Relaxed structures from a DFT study of interstitial H near the interface of SiO2 on Si0.5Ge0.5(001) strained to Si

They can include metastable forms and reference structures, such as a clean host or a free molecule. Learned potentials proposed many of the starting structures, and made any amorphous part.

A periodic cell (Ge44H7O69Si89, net moment 1 μB), relaxed in r2SCAN:
209
Lattice="10.8886 0 0 0 10.8886 0 0.5626 0.159 30.5215" pbc="T T T"
O 2.873 8.161 0.13
O 8.389 2.667 0.247
Si 4.406 4.151 0.629
Si 1.699 7.089 0.584
Si 3.945 9.321 0.62
Si 1.325 1.243 0.699
Si 9.145 9.107 0.739
Si 7.29 1.548 0.761
Si 9.456 3.784 0.834
Si 7.508 7.354 0.75
Si 2.808 5.4 1.869
Ge 5.628 8.228 1.938
Si 8.322 5.501 1.984
Ge 0.148 8.238 1.958
Si 2.823 10.885 1.992
Ge 5.732 2.812 2.051
Si 8.283 10.822 2.112
Ge 0.116 2.636 2.171
Ge 4.214 6.768 3.308
Ge 4.226 1.395 3.35
Si 1.543 4.086 3.393
Ge 9.725 6.791 3.417
Si 1.508 9.558 3.421
Ge 9.626 1.267 3.549
Si 7.034 4.179 3.471
Si 6.885 9.553 3.479
Si 2.887 8.18 4.745
Si 2.902 2.772 4.787
Si 8.332 2.774 4.843
Ge 0.181 5.4 4.849
Ge 5.568 5.452 4.847
Si 8.318 8.188 4.781
Ge 0.16 10.816 4.917
Ge 5.53 10.898 4.86
Ge 1.558 1.392 6.217
Ge 6.965 1.401 6.219
Si 4.209 4.088 6.242
Ge 1.58 6.818 6.215
Ge 6.995 6.846 6.242
Si 4.171 9.512 6.228
Si 9.634 9.476 6.246
Si 9.675 4.066 6.252
Si 2.896 5.441 7.647
Si 8.304 5.394 7.617
Ge 0.148 8.158 7.644
Si 2.83 10.848 7.618
Si 8.322 10.885 7.578
Ge 0.187 2.761 7.665
Ge 5.591 2.761 7.658
Ge 5.624 8.266 7.67
Ge 4.153 1.361 9.004
Ge 9.645 1.358 9.038
Ge 9.662 6.729 9.031
Si 1.508 9.522 9.046
Si 1.571 4.096 9.059
Si 6.984 4.089 9.062
Ge 4.233 6.835 9.069
Si 7.094 9.677 9.195
H 7.992 10.587 10.158
Si 8.328 8.093 10.427
Si 2.881 2.742 10.453
Si 8.297 2.735 10.466
Ge 5.597 5.407 10.477
Ge 11.038 5.361 10.466
Si 2.842 8.196 10.458
Ge 11.009 10.828 10.47
Ge 5.468 10.905 10.479
Si 9.599 9.45 11.822
Ge 1.55 1.344 11.851
Ge 6.884 1.4 11.878
Si 9.654 4.045 11.887
Si 4.218 4.063 11.877
Ge 1.534 6.768 11.857
Ge 6.999 6.78 11.891
Si 4.137 9.549 11.882
Ge 10.967 8.111 13.226
Ge 5.584 8.234 13.208
Si 8.205 10.787 13.157
Ge 11.064 2.712 13.271
Si 2.907 5.404 13.263
Si 8.342 5.393 13.305
Si 2.848 10.882 13.34
Ge 5.562 2.798 13.39
Ge 9.589 1.228 14.496
Ge 4.267 6.839 14.635
Si 1.456 9.431 14.578
Si 1.587 4.065 14.659
Si 6.913 9.533 14.677
Ge 4.168 1.392 14.829
Si 7.016 4.139 14.767
Ge 9.644 6.769 14.767
Si 10.924 10.712 15.866
Si 8.374 2.641 15.972
Si 2.807 8.158 15.982
Ge 11.127 5.376 16.102
Ge 5.816 5.706 16.137
Si 8.267 8.228 16.084
Si 3.021 2.987 16.225
Ge 5.614 10.881 16.183
O 1.068 0.891 16.56
Si 10.076 3.598 17.253
Si 7.314 1.155 17.431
Si 4.232 4.591 17.37
Si 1.831 6.57 17.405
Si 3.978 9.596 17.371
Si 9.436 9.743 17.38
Si 0.801 1.994 17.718
O 2.298 2.64 17.715
Ge 6.947 7.182 17.784
O 3.067 5.621 17.923
O 8.404 10.913 17.928
H 3.059 10.548 18.055
H 9.641 3.986 18.606
O 6.816 2.002 18.736
O 5.014 3.958 18.652
O 1.118 7.201 18.726
O 10 8.952 18.706
Si 5.345 8.555 18.901
O 11.224 1.182 19.04
Si 6.33 3.397 19.397
O 7.549 4.476 19.428
O 9.606 6.403 19.474
Si 10.645 7.66 19.456
Si 8.021 6.026 19.66
O 5.946 9.848 19.742
O 4.767 7.525 20.051
Si 10.943 1.226 20.627
O 5.871 3.102 20.902
O 11.053 8.128 20.949
O 9.353 1.172 20.992
O 0.694 2.599 21.156
O 7.757 6.333 21.248
Si 5.656 10.406 21.241
O 4.664 0.787 21.308
O 0.723 10.77 21.254
O 3.279 2.974 21.524
Si 4.576 7.667 21.658
Si 4.734 2.343 21.756
O 1.603 4.968 21.898
Si 10.953 9.434 21.899
O 7.059 10.891 21.854
O 3.049 7.273 22.012
Si 8.615 0.256 22.121
Si 1.796 3.348 22.061
O 4.954 9.194 22.069
O 9.375 9.715 22.159
O 5.531 6.664 22.482
Si 7.032 6.11 22.686
Si 2.34 6.07 22.827
O 7.016 4.549 23.142
O 5.228 2.529 23.29
O 0.812 9.157 23.297
O 8.758 0.984 23.549
O 1.522 2.828 23.564
O 3.486 5.24 23.616
O 1.349 6.679 23.942
O 7.716 6.967 23.879
Si 6.229 3.506 24.113
H 1.982 3.232 24.308
Si 0.68 8.052 24.465
O 10.03 7.746 24.76
Si 8.116 1.216 25.005
O 7.23 2.571 24.968
O 5.367 4.381 25.169
Si 3.94 5.125 25.152
Si 8.595 7.218 25.213
O 7.216 10.806 25.419
O 2.775 4.206 25.816
O 4.055 6.585 25.823
O 1.372 8.595 25.802
O 9.349 1.44 26.026
O 8.739 5.813 26.023
O 7.971 8.365 26.183
O 5.454 8.842 26.203
H 2.825 10.598 26.342
Si 6.902 9.561 26.419
O 0.789 2.687 26.664
Si 4.564 7.674 26.911
Si 2.158 9.435 26.937
Si 10.185 2.239 27.147
Si 2.065 3.567 27.118
O 9.389 3.615 27.493
Si 8.997 5.194 27.498
O 3.276 8.414 27.56
O 3.153 2.623 27.846
O 5.317 4.171 27.92
O 6.941 10.183 27.922
O 5.44 6.851 28.01
O 1.658 4.783 28.09
O 1.112 9.957 28.061
O 5.417 1.467 28.247
O 10.216 6.041 28.186
O 7.633 5.364 28.344
O 10.376 1.194 28.379
Si 4.604 2.836 28.522
Si 6.047 5.465 28.595
Si 6.184 0.242 28.993
Si 0.609 5.542 29.052
Si 11.038 10.769 29.076
O 9.923 9.752 29.683
O 1.425 6.736 29.777
H 7.769 7.286 29.841
O 5.117 10.222 29.811
O 7.265 0.925 29.976
O 4.457 3.136 30.11
O 10.931 4.477 30.117
H 2.451 2.3 30.215
O 5.766 5.402 30.199
O 0.967 0.33 30.392

A periodic cell (Ge44H7O69Si89, charge +1), relaxed in r2SCAN:
209
Lattice="10.8886 0 0 0 10.8886 0 0.5626 0.159 30.5215" pbc="T T T"
O 2.867 8.165 0.131
O 8.386 2.668 0.246
Si 4.4 4.153 0.606
Si 1.695 7.088 0.565
Si 3.945 9.323 0.604
Si 1.317 1.231 0.675
Si 7.289 1.543 0.741
Si 7.498 7.347 0.734
Si 9.133 9.105 0.717
Si 9.459 3.783 0.818
Si 2.812 5.405 1.868
Ge 0.136 8.238 1.944
Ge 5.625 8.224 1.932
Ge 5.722 2.805 2.034
Si 8.319 5.501 1.977
Si 2.819 10.886 1.984
Si 8.285 10.82 2.108
Ge 0.123 2.634 2.158
Ge 4.226 1.392 3.336
Ge 4.214 6.77 3.301
Si 1.543 4.083 3.376
Si 7.024 4.173 3.445
Ge 9.722 6.793 3.405
Si 1.504 9.551 3.397
Ge 9.631 1.268 3.531
Si 6.884 9.55 3.466
Si 2.902 2.771 4.787
Si 8.324 2.775 4.837
Ge 0.182 5.4 4.842
Ge 5.577 5.454 4.847
Si 2.887 8.187 4.752
Si 8.31 8.18 4.791
Ge 0.159 10.807 4.914
Ge 5.521 10.89 4.858
Ge 1.562 1.38 6.2
Ge 6.967 1.389 6.201
Si 4.215 4.089 6.229
Si 9.674 4.067 6.233
Ge 1.582 6.811 6.204
Ge 6.968 6.857 6.247
Si 4.19 9.49 6.231
Si 9.63 9.477 6.238
Si 8.301 5.395 7.615
Ge 0.147 8.151 7.649
Si 2.841 10.838 7.621
Si 8.331 10.899 7.589
Ge 0.193 2.76 7.66
Ge 5.591 2.752 7.661
Si 2.915 5.452 7.662
Ge 5.699 8.347 7.734
Ge 4.147 1.361 9.005
Ge 9.653 1.377 9.03
Si 1.575 4.103 9.044
Ge 9.655 6.727 9.027
Ge 4.257 6.869 9.037
Si 1.51 9.517 9.037
Si 6.981 4.09 9.052
Si 7.173 9.758 9.278
H 8.125 10.618 10.241
Si 2.875 2.744 10.461
Si 8.3 2.741 10.478
Ge 5.588 5.415 10.476
Ge 11.042 5.362 10.474
Si 8.326 8.073 10.451
Si 2.848 8.191 10.469
Ge 11.008 10.825 10.476
Ge 5.469 10.906 10.487
Ge 1.549 1.336 11.848
Si 9.596 9.448 11.819
Ge 6.89 1.395 11.872
Si 4.221 4.062 11.872
Si 9.654 4.052 11.889
Ge 1.54 6.764 11.86
Ge 6.998 6.762 11.899
Si 4.134 9.56 11.881
Ge 10.968 8.108 13.236
Ge 5.585 8.235 13.218
Si 8.212 10.782 13.168
Ge 11.064 2.705 13.284
Si 2.914 5.399 13.278
Si 8.344 5.386 13.332
Ge 5.569 2.795 13.399
Si 2.846 10.877 13.36
Ge 9.581 1.233 14.506
Ge 4.265 6.845 14.643
Si 1.454 9.428 14.587
Si 1.585 4.063 14.665
Si 6.915 9.535 14.684
Ge 4.166 1.394 14.831
Si 7.013 4.137 14.785
Ge 9.646 6.77 14.778
Si 10.92 10.713 15.877
Si 8.375 2.642 15.995
Si 2.805 8.161 15.998
Ge 11.129 5.374 16.117
Si 8.268 8.229 16.099
Si 3.023 2.988 16.24
Ge 5.814 5.714 16.151
Ge 5.613 10.882 16.193
O 1.067 0.901 16.551
Si 10.079 3.599 17.271
Si 7.313 1.154 17.449
Si 4.232 4.593 17.386
Si 1.831 6.571 17.423
Si 3.979 9.6 17.381
Si 9.437 9.744 17.399
Si 0.804 1.987 17.728
O 2.301 2.635 17.723
Ge 6.95 7.182 17.796
O 3.065 5.621 17.935
O 8.399 10.909 17.939
H 3.057 10.554 18.059
H 9.653 3.989 18.626
O 6.811 1.999 18.749
O 5.018 3.957 18.657
O 1.117 7.203 18.737
O 10.001 8.95 18.717
Si 5.348 8.559 18.912
O 11.221 1.161 19.035
Si 6.331 3.397 19.411
O 7.553 4.473 19.426
O 9.606 6.403 19.478
Si 10.645 7.66 19.473
Si 8.024 6.021 19.67
O 5.946 9.854 19.743
O 4.767 7.526 20.052
Si 10.944 1.221 20.627
O 5.871 3.109 20.914
O 9.354 1.17 20.989
O 11.051 8.128 20.964
O 0.698 2.603 21.131
Si 5.657 10.41 21.247
O 4.665 0.792 21.308
O 7.753 6.331 21.251
O 0.726 10.77 21.26
O 3.278 2.978 21.519
Si 4.573 7.669 21.662
Si 4.73 2.346 21.762
O 1.6 4.972 21.886
Si 10.956 9.438 21.913
O 7.061 10.892 21.856
Si 1.791 3.351 22.048
O 3.045 7.277 22.006
Si 8.616 0.26 22.124
O 4.952 9.197 22.068
O 9.377 9.721 22.17
O 5.527 6.665 22.483
Si 7.026 6.109 22.69
Si 2.336 6.071 22.819
O 7.012 4.549 23.146
O 5.22 2.53 23.297
O 0.816 9.16 23.307
O 8.756 0.999 23.547
O 1.507 2.828 23.548
O 3.484 5.241 23.605
O 1.347 6.676 23.938
O 7.711 6.97 23.878
Si 6.224 3.507 24.117
H 1.967 3.228 24.293
Si 0.68 8.046 24.467
O 10.03 7.741 24.759
Si 8.108 1.218 25.001
O 7.222 2.572 24.976
Si 3.933 5.126 25.141
O 5.362 4.387 25.171
Si 8.594 7.217 25.209
O 7.211 10.803 25.405
O 2.768 4.202 25.8
O 4.039 6.583 25.822
O 1.368 8.58 25.812
O 9.336 1.432 26.034
O 8.735 5.81 26.019
O 7.972 8.363 26.182
O 5.452 8.837 26.187
H 2.816 10.597 26.332
Si 6.899 9.557 26.402
O 0.783 2.679 26.651
Si 4.561 7.673 26.899
Si 2.158 9.432 26.932
Si 10.181 2.236 27.14
Si 2.059 3.561 27.098
O 9.392 3.615 27.496
Si 8.994 5.191 27.49
O 3.282 8.42 27.562
O 3.147 2.619 27.832
O 5.312 4.17 27.915
O 6.933 10.181 27.907
O 5.44 6.852 28.001
O 1.652 4.775 28.076
O 1.119 9.955 28.066
O 10.208 6.043 28.186
O 5.413 1.472 28.251
O 7.632 5.358 28.343
O 10.38 1.197 28.381
Si 4.594 2.838 28.509
Si 6.045 5.466 28.58
Si 6.184 0.241 28.976
Si 0.609 5.539 29.034
Si 11.033 10.764 29.064
O 9.91 9.746 29.666
O 1.43 6.73 29.763
H 7.763 7.271 29.827
O 5.121 10.222 29.805
O 7.272 0.914 29.963
O 4.431 3.145 30.099
O 10.939 4.48 30.113
H 2.436 2.272 30.174
O 5.764 5.405 30.19
O 0.941 0.311 30.405

A periodic cell (Ge44H7O69Si89, charge -1), relaxed in r2SCAN:
209
Lattice="10.8886 0 0 0 10.8886 0 0.5626 0.159 30.5215" pbc="T T T"
O 2.874 8.152 0.129
O 8.389 2.66 0.247
Si 4.406 4.141 0.633
Si 1.702 7.078 0.59
Si 3.945 9.312 0.63
Si 1.327 1.234 0.709
Si 9.146 9.095 0.74
Si 7.292 1.536 0.764
Si 9.455 3.775 0.843
Si 7.508 7.342 0.757
Si 2.809 5.388 1.869
Ge 5.63 8.221 1.946
Ge 5.729 2.793 2.046
Si 8.321 5.49 1.996
Ge 0.146 8.228 1.958
Si 2.821 10.871 2.003
Si 8.29 10.812 2.113
Ge 0.114 2.625 2.179
Ge 4.215 6.755 3.311
Ge 4.23 1.382 3.36
Si 1.544 4.077 3.398
Ge 9.722 6.791 3.426
Si 1.496 9.547 3.428
Si 7.03 4.152 3.473
Si 6.893 9.547 3.485
Ge 9.629 1.253 3.561
Si 2.878 8.168 4.739
Si 2.901 2.758 4.791
Ge 0.183 5.399 4.847
Ge 5.569 5.426 4.837
Si 8.317 8.185 4.8
Si 8.329 2.754 4.856
Ge 0.158 10.801 4.935
Ge 5.548 10.894 4.869
Ge 1.559 1.384 6.227
Si 4.206 4.075 6.245
Si 9.674 4.068 6.243
Ge 1.578 6.813 6.223
Ge 6.978 6.823 6.231
Si 4.162 9.504 6.202
Ge 6.979 1.384 6.258
Si 9.62 9.48 6.28
Si 8.307 5.394 7.615
Ge 5.584 8.232 7.628
Si 2.86 10.849 7.616
Ge 0.165 2.754 7.654
Ge 5.596 2.763 7.669
Si 2.885 5.419 7.652
Ge 0.156 8.163 7.657
Si 8.309 10.86 7.66
Ge 4.191 1.344 9.028
Ge 9.669 6.726 9.035
Si 1.56 9.511 9.04
Ge 9.671 1.35 9.064
Si 1.56 4.076 9.057
Si 7.002 4.083 9.073
Ge 4.227 6.807 9.06
Si 6.963 9.54 9.066
Si 8.276 8.094 10.364
Ge 0.216 10.856 10.442
Si 2.896 2.743 10.452
Si 8.318 2.733 10.482
Ge 5.609 5.407 10.479
Ge 11.063 5.376 10.472
Si 2.87 8.185 10.462
Ge 5.563 10.88 10.462
H 8.436 10.722 10.655
Si 9.349 9.735 11.576
Ge 1.586 1.355 11.87
Ge 6.896 1.418 11.898
Si 4.2 4.093 11.875
Si 9.664 4.066 11.885
Ge 1.502 6.83 11.881
Ge 7.013 6.79 11.887
Si 4.167 9.571 11.865
Ge 10.832 8.251 13.079
Ge 5.593 8.246 13.205
Si 8.159 10.83 13.245
Ge 11.063 2.716 13.265
Si 2.883 5.434 13.251
Si 8.358 5.416 13.309
Si 2.858 10.871 13.348
Ge 5.536 2.821 13.377
Ge 9.598 1.247 14.527
Si 1.415 9.405 14.522
Si 1.586 4.075 14.65
Ge 4.26 6.855 14.623
Si 7.017 4.15 14.747
Ge 9.686 6.824 14.722
Si 6.893 9.531 14.72
Ge 4.169 1.395 14.83
Si 10.941 10.707 15.859
Si 8.367 2.663 15.983
Si 2.782 8.171 15.957
Ge 11.121 5.393 16.081
Ge 5.812 5.713 16.117
Si 8.278 8.22 16.083
Si 3.019 2.994 16.215
Ge 5.594 10.885 16.211
O 1.087 0.87 16.58
Si 10.08 3.614 17.247
Si 7.313 1.16 17.433
Si 4.233 4.6 17.352
Si 1.831 6.572 17.384
Si 3.95 9.59 17.375
Si 9.438 9.749 17.367
Si 0.802 1.999 17.705
O 2.294 2.655 17.711
Ge 6.945 7.181 17.772
O 3.071 5.632 17.916
O 8.412 10.923 17.927
H 3.037 10.516 18.104
O 5.019 3.966 18.637
H 9.68 3.999 18.614
O 1.118 7.199 18.714
O 10.002 8.963 18.705
O 6.816 1.998 18.751
Si 5.341 8.547 18.885
O 11.225 1.205 19.043
Si 6.329 3.403 19.387
O 7.554 4.474 19.433
Si 10.646 7.664 19.438
O 9.602 6.412 19.477
Si 8.015 6.032 19.646
O 5.941 9.842 19.737
O 4.776 7.52 20.054
Si 10.933 1.234 20.622
O 5.856 3.119 20.895
O 11.06 8.129 20.938
O 9.343 1.174 20.99
O 0.675 2.603 21.178
O 7.752 6.334 21.242
Si 5.65 10.406 21.228
O 4.661 0.791 21.297
O 0.713 10.777 21.252
O 3.266 2.969 21.526
Si 4.728 2.347 21.743
Si 4.581 7.67 21.655
O 1.6 4.97 21.902
Si 10.947 9.433 21.883
O 7.05 10.892 21.853
O 3.054 7.273 22.013
Si 8.607 0.25 22.11
Si 1.787 3.349 22.067
O 4.945 9.202 22.067
O 9.366 9.709 22.143
O 5.535 6.678 22.498
Si 7.035 6.113 22.679
Si 2.342 6.072 22.824
O 7.013 4.552 23.141
O 5.224 2.529 23.28
O 0.799 9.159 23.286
O 8.757 0.968 23.546
O 1.521 2.838 23.576
O 3.484 5.239 23.616
O 1.351 6.684 23.94
O 7.735 6.962 23.873
Si 6.226 3.503 24.103
H 1.986 3.245 24.314
Si 0.684 8.06 24.459
O 10.04 7.749 24.78
Si 8.113 1.209 24.998
O 7.228 2.564 24.955
O 5.364 4.372 25.166
Si 3.939 5.119 25.151
Si 8.602 7.215 25.214
O 7.212 10.801 25.42
O 2.772 4.202 25.815
O 4.054 6.577 25.824
O 1.393 8.613 25.784
O 9.346 1.437 26.02
O 8.744 5.809 26.024
O 7.968 8.359 26.18
O 5.452 8.834 26.2
Si 6.899 9.555 26.419
H 2.846 10.602 26.364
O 0.79 2.676 26.661
Si 4.565 7.665 26.912
Si 2.166 9.436 26.939
Si 10.185 2.23 27.145
Si 2.065 3.558 27.118
O 9.392 3.609 27.488
Si 9.001 5.188 27.499
O 3.276 8.404 27.56
O 3.157 2.614 27.839
O 5.319 4.161 27.915
O 6.935 10.173 27.921
O 5.443 6.841 28.006
O 1.654 4.771 28.09
O 1.109 9.95 28.053
O 5.418 1.457 28.247
O 10.219 6.033 28.186
O 7.633 5.353 28.338
O 10.374 1.182 28.371
Si 4.606 2.827 28.522
Si 6.048 5.455 28.597
Si 6.184 0.233 29
Si 0.61 5.532 29.06
Si 11.038 10.76 29.077
O 9.924 9.743 29.679
O 1.431 6.725 29.776
H 7.766 7.276 29.847
O 5.117 10.216 29.816
O 7.274 0.916 29.968
O 4.456 3.131 30.105
O 10.928 4.466 30.118
H 2.456 2.291 30.226
O 5.766 5.391 30.196
O 0.973 0.326 30.383

A periodic cell (Ge44H7O69Si89, charge -1), relaxed in r2SCAN:
209
Lattice="10.8886 0 0 0 10.8886 0 0.5626 0.159 30.5215" pbc="T T T"
O 2.863 8.15 0.131
O 8.376 2.659 0.248
Si 4.395 4.137 0.635
Si 1.692 7.076 0.593
Si 3.936 9.31 0.629
Si 1.322 1.231 0.711
Si 9.138 9.094 0.74
Si 7.279 1.535 0.767
Si 9.446 3.772 0.842
Si 7.503 7.343 0.75
Si 2.8 5.385 1.872
Ge 5.626 8.221 1.938
Si 8.314 5.491 1.991
Ge 0.134 8.223 1.961
Si 2.812 10.869 2.007
Ge 5.716 2.792 2.052
Si 8.277 10.808 2.112
Ge 0.105 2.62 2.176
Ge 4.213 6.757 3.301
Ge 4.218 1.379 3.368
Si 1.532 4.072 3.398
Ge 9.712 6.783 3.432
Si 1.482 9.546 3.429
Si 7.019 4.161 3.467
Si 6.878 9.545 3.488
Ge 9.617 1.25 3.555
Si 2.879 8.169 4.724
Si 2.885 2.755 4.797
Si 8.319 2.759 4.838
Ge 5.558 5.431 4.838
Si 8.308 8.187 4.798
Ge 0.181 5.393 4.856
Ge 0.133 10.791 4.936
Ge 5.542 10.9 4.881
Ge 1.539 1.37 6.229
Si 9.665 4.05 6.242
Si 4.198 4.072 6.242
Ge 1.595 6.814 6.207
Ge 6.975 6.823 6.234
Si 4.143 9.507 6.205
Ge 6.989 1.395 6.255
Si 9.609 9.464 6.293
Si 2.879 5.415 7.646
Si 8.297 5.372 7.607
Ge 0.16 8.137 7.642
Ge 5.543 8.208 7.626
Si 2.832 10.842 7.633
Ge 0.152 2.736 7.671
Ge 5.592 2.765 7.659
Si 8.288 10.849 7.669
Ge 4.162 1.371 9.015
Ge 9.677 6.686 9.004
Si 6.859 9.59 9.031
Ge 9.634 1.345 9.085
Si 1.551 4.075 9.055
Si 6.972 4.1 9.071
Ge 4.212 6.793 9.077
H 9.428 9.326 9.134
Si 1.499 9.523 9.058
Si 8.546 8.429 10.133
Si 2.913 2.781 10.452
Si 8.303 2.76 10.474
Ge 11.033 5.345 10.467
Ge 5.674 5.484 10.509
Si 2.855 8.208 10.451
Ge 5.5 10.9 10.46
Ge 11.055 10.875 10.51
Ge 1.533 6.777 11.84
Ge 7.178 6.958 11.76
Ge 1.596 1.388 11.863
Ge 6.909 1.396 11.87
Si 4.261 4.114 11.858
Si 9.651 4.06 11.908
Si 9.627 9.525 11.867
Si 4.163 9.559 11.881
Ge 10.961 8.113 13.222
Ge 5.634 8.224 13.159
Si 8.214 10.814 13.196
Ge 11.077 2.733 13.275
Si 2.921 5.424 13.251
Si 8.316 5.445 13.259
Si 2.87 10.894 13.334
Ge 5.572 2.806 13.37
Ge 9.604 1.26 14.515
Ge 4.285 6.875 14.605
Si 1.46 9.446 14.561
Si 1.6 4.088 14.655
Si 7.036 4.161 14.734
Si 6.9 9.538 14.673
Ge 4.183 1.405 14.824
Ge 9.636 6.768 14.756
Si 10.934 10.722 15.863
Si 8.378 2.674 15.978
Si 2.816 8.177 15.966
Ge 11.135 5.396 16.095
Ge 5.818 5.717 16.107
Si 8.273 8.243 16.074
Si 3.031 3.002 16.218
Ge 5.622 10.895 16.186
O 1.088 0.883 16.575
Si 10.091 3.615 17.252
Si 7.325 1.169 17.425
Si 4.241 4.611 17.351
Si 1.842 6.587 17.39
Si 3.982 9.608 17.369
Si 9.441 9.755 17.371
Si 0.813 2.005 17.709
O 2.308 2.653 17.712
Ge 6.951 7.185 17.765
O 3.078 5.64 17.918
O 8.417 10.93 17.93
H 3.071 10.548 18.081
O 5.028 3.98 18.637
H 9.685 3.998 18.618
O 6.82 2.007 18.741
O 1.127 7.214 18.718
O 10.002 8.966 18.705
Si 5.355 8.555 18.886
O 11.232 1.204 19.042
Si 6.337 3.411 19.382
O 7.564 4.481 19.427
Si 10.652 7.671 19.441
O 9.611 6.416 19.476
Si 8.024 6.038 19.643
O 5.959 9.847 19.737
O 4.781 7.531 20.051
Si 10.94 1.241 20.622
O 5.867 3.124 20.89
O 11.064 8.136 20.94
O 9.35 1.187 20.994
O 0.685 2.612 21.167
O 7.755 6.339 21.238
Si 5.657 10.417 21.224
O 4.663 0.8 21.283
O 0.715 10.784 21.255
O 3.275 2.982 21.514
Si 4.734 2.354 21.735
Si 4.586 7.681 21.653
O 1.607 4.98 21.895
Si 10.945 9.44 21.884
O 7.051 10.912 21.853
O 3.059 7.283 22.011
Si 8.61 0.26 22.11
Si 1.796 3.359 22.058
O 4.95 9.213 22.063
O 9.363 9.714 22.13
O 5.54 6.689 22.494
Si 7.039 6.119 22.677
Si 2.346 6.082 22.821
O 7.011 4.559 23.138
O 5.224 2.534 23.272
O 0.789 9.168 23.29
O 8.764 0.964 23.552
O 1.532 2.842 23.564
O 3.485 5.248 23.615
O 1.349 6.693 23.931
O 7.741 6.966 23.87
Si 6.225 3.507 24.099
H 1.991 3.248 24.306
Si 0.683 8.065 24.46
O 10.043 7.749 24.791
O 7.227 2.565 24.947
Si 8.11 1.209 25
O 5.361 4.372 25.163
Si 3.936 5.12 25.152
Si 8.6 7.217 25.217
O 7.203 10.803 25.419
O 2.768 4.201 25.811
O 4.05 6.576 25.829
O 1.401 8.618 25.779
O 9.337 1.435 26.027
O 8.736 5.811 26.026
O 7.963 8.364 26.178
O 5.447 8.833 26.201
Si 6.891 9.557 26.42
H 2.846 10.606 26.374
O 0.782 2.678 26.655
Si 4.561 7.665 26.917
Si 2.165 9.439 26.943
Si 10.179 2.231 27.147
Si 2.056 3.56 27.114
O 9.386 3.61 27.488
Si 8.992 5.188 27.502
O 3.272 8.405 27.564
O 3.146 2.616 27.838
O 5.307 4.163 27.915
O 6.925 10.176 27.921
O 5.438 6.842 28.011
O 1.099 9.948 28.049
O 1.643 4.774 28.082
O 5.405 1.457 28.244
O 10.208 6.035 28.19
O 7.624 5.349 28.339
O 10.373 1.185 28.374
Si 4.595 2.828 28.521
Si 6.039 5.453 28.6
Si 6.171 0.234 29
Si 0.601 5.529 29.06
Si 11.033 10.759 29.078
O 9.917 9.745 29.68
O 1.422 6.72 29.779
H 7.76 7.277 29.84
O 5.102 10.215 29.813
O 7.258 0.918 29.969
O 4.445 3.13 30.104
O 10.92 4.458 30.113
H 2.451 2.288 30.229
O 5.758 5.387 30.199
O 0.974 0.32 30.381
